Relaxed surfaces of RbSn2P2 (R-3m)

Miller indices refer to the conventional cell with roughly a = 4.0 Å, c = 29.5 Å. A slab's termination, or an adsorbate's site, needn't be the most stable one. Unless it was free, the lattice is the bulk crystal's, which may come from another functional.

A (01-15) slab (10 P, 5 Rb and 10 Sn atoms), relaxed in r2SCAN:
25
Lattice="3.9737 0 0 1.9869 11.5876 0 0 0 28.3687" pbc="T T F"
Rb 3.974 6.714 7.732
P 1.987 3.887 7.812
Sn 3.974 2.459 8.41
Sn 3.974 11.07 8.598
P 1.987 9.382 8.651
P 3.974 2.148 11.002
Rb 1.987 4.84 11.098
Sn 1.987 9.101 11.234
Sn 1.987 0.53 11.337
P 3.974 7.472 11.528
P 1.987 0.329 13.895
Sn 3.974 7.457 14.137
Rb 3.974 3.071 14.184
Sn 1.987 10.272 14.231
P 1.987 5.813 14.473
P 1.987 10.257 16.841
Sn 1.987 5.611 17.032
Sn 3.974 8.628 17.135
Rb 1.987 1.302 17.27
P 3.974 3.994 17.367
P 3.974 8.347 19.718
Sn 1.987 6.659 19.77
Sn 3.974 3.682 19.958
P 1.987 2.254 20.557
Rb 1.987 11.015 20.637

A (0001) slab (8 P, 4 Rb and 8 Sn atoms), relaxed in r2SCAN:
20
Lattice="3.9737 0 0 0 6.8827 0 0 0 36.0371" pbc="T T F"
Rb 0 0.074 8.301
P 0 4.546 10.432
P 1.987 1.155 10.54
Sn 1.987 5.686 11.691
Sn 0 2.313 11.761
Sn 0 6.873 14.234
Sn 1.987 3.447 14.263
P 1.987 1.141 15.479
P 0 4.591 15.507
Rb 0 2.285 18.01
Rb 1.987 5.745 18.027
P 1.987 3.439 20.53
P 0 0.006 20.558
Sn 1.987 1.157 21.803
Sn 0 4.582 21.774
Sn 0 2.344 24.346
Sn 1.987 5.717 24.276
P 0 6.875 25.497
P 1.987 3.484 25.605
Rb 1.987 1.073 27.736

A (01-18) slab (12 P, 6 Rb and 12 Sn atoms), relaxed in r2SCAN:
30
Lattice="3.9737 0 0 0 13.6232 0 0 0 30.3256" pbc="T T F"
P 0 13.276 7.845
Sn 1.987 11.834 8.213
Rb 1.987 2.401 8.392
P 0 4.751 9.71
Sn 1.987 6.328 10.154
Sn 0 8.976 10.476
P 1.987 10.694 10.501
Rb 0 13.409 11.322
P 1.987 2.306 12.146
Sn 0 3.996 12.25
P 0 8.452 13.045
Sn 1.987 6.762 13.085
Rb 1.987 11.069 13.884
Sn 1.987 1.777 14.706
P 0 0.069 14.771
Sn 0 4.321 15.619
P 1.987 6.028 15.555
Rb 0 8.651 16.442
Sn 0 12.958 17.24
P 1.987 11.269 17.28
Sn 1.987 2.101 18.075
P 0 3.791 18.179
Rb 1.987 6.311 19.004
P 0 9.026 19.824
Sn 1.987 10.744 19.85
Sn 0 13.392 20.171
P 1.987 1.346 20.615
Rb 0 3.697 21.934
Sn 0 7.887 22.112
P 1.987 6.444 22.481

A (0 1 -1 11) slab (12 P, 6 Rb and 12 Sn atoms), relaxed in r2SCAN:
30
Lattice="3.9737 0 0 1.9869 16.143 0 0 0 29.6656" pbc="T T F"
P 1.987 5.825 8.038
Sn 3.974 4.423 8.488
Rb 3.974 8.527 9.181
Sn 1.987 1.093 9.898
P 3.974 2.821 10.37
P 1.987 10.649 10.818
Sn 3.974 12.162 11.489
Rb 1.987 5.445 11.646
Sn 1.987 14.733 12.263
P 1.987 0.275 12.431
P 3.974 7.858 12.842
Sn 1.987 9.522 13.214
Rb 3.974 2.66 13.768
Sn 3.974 12.089 14.483
P 1.987 13.76 14.689
P 1.987 5.08 14.976
Sn 3.974 6.75 15.182
Rb 1.987 0.036 15.897
Sn 1.987 9.318 16.451
P 3.974 10.982 16.823
P 3.974 2.421 17.234
Sn 1.987 4.107 17.402
Rb 1.987 13.395 18.019
Sn 3.974 6.678 18.177
P 1.987 8.191 18.848
P 3.974 16.018 19.295
Sn 3.974 1.604 19.767
Rb 3.974 10.313 20.485
Sn 3.974 14.417 21.178
P 1.987 13.014 21.628
